Relaxed point defects in PrMg5 (P6/mmm)

Each is one defect in a periodic cell, named by the atoms that it adds and removes. Nearby atoms may have rearranged, and its site needn't be the most stable one. Unless it was free, the lattice is the bulk crystal's, which may come from another functional.

One interstitial S atom (Mg60Pr12S), relaxed in r2SCAN with the lattice free:
73
Lattice="5.1431 8.8043 0 5.1431 -8.8042 0.0001 0.0002 -0.0002 -20.5467" pbc="T T T"
Mg 5.137 -3.052 -18.933
Mg 2.598 -1.591 -18.908
Mg 7.676 -1.591 -18.908
Mg 5.137 5.903 -18.806
Mg 2.61 1.321 -18.501
Mg 7.664 1.321 -18.501
Mg 5.137 2.91 -18.456
Mg 5.137 -5.944 -18.082
Mg 7.736 -4.363 -17.076
Mg 5.137 -0.075 -17.106
Mg 7.681 4.441 -17.076
Mg 5.137 8.736 -17.092
Mg 5.137 -2.955 -15.651
Mg 2.566 -1.418 -15.585
Mg 7.708 -1.418 -15.585
Mg 5.137 5.883 -15.512
Mg 2.537 1.535 -15.372
Mg 7.736 1.535 -15.372
Mg 5.137 2.937 -15.309
Mg 5.137 -5.821 -15.08
Pr 2.544 -4.299 -13.659
Pr 7.73 -4.299 -13.659
Pr 5.137 -0.036 -13.697
Pr 5.137 8.782 -13.676
Mg 5.137 -5.847 -11.872
Mg 5.137 -2.915 -11.894
Mg 2.567 -1.419 -11.884
Mg 7.707 -1.419 -11.884
Mg 2.564 1.522 -11.933
Mg 7.71 1.522 -11.933
Mg 5.137 2.951 -11.915
Mg 5.137 5.901 -11.879
Mg 5.137 -8.747 -10.277
Mg 7.715 -4.398 -10.277
Mg 5.137 0.066 -10.277
Mg 7.701 4.406 -10.277
Mg 5.137 -5.847 -8.681
Mg 5.137 -2.915 -8.66
Mg 2.567 -1.419 -8.67
Mg 7.707 -1.419 -8.669
Mg 5.137 5.901 -8.675
Mg 2.564 1.522 -8.621
Mg 7.71 1.522 -8.621
Mg 5.137 2.951 -8.639
Pr 2.544 -4.299 -6.894
Pr 7.73 -4.299 -6.894
Pr 5.137 -0.036 -6.856
Pr 5.137 8.782 -6.877
Mg 5.137 -5.821 -5.473
Mg 2.537 1.535 -5.182
Mg 7.736 1.535 -5.182
Mg 5.137 2.937 -5.244
Mg 2.566 -1.418 -4.968
Mg 7.708 -1.418 -4.968
Mg 5.137 5.883 -5.041
Mg 5.137 -2.955 -4.902
Mg 7.736 -4.363 -3.478
Mg 7.681 4.441 -3.478
Mg 5.137 8.737 -3.462
Mg 5.137 -0.075 -3.448
Mg 5.137 -5.944 -2.471
Mg 2.61 1.322 -2.053
Mg 7.664 1.322 -2.053
Mg 5.137 2.91 -2.098
Mg 5.137 5.903 -1.747
Mg 5.137 -3.052 -1.621
Mg 2.598 -1.591 -1.645
Mg 7.676 -1.591 -1.645
Pr 5.137 -8.499 -0.003
S 5.137 -5.327 -0.003
Pr 5.137 0.126 -0.003
Pr 2.718 4.113 -0.003
Pr 7.556 4.113 -0.003
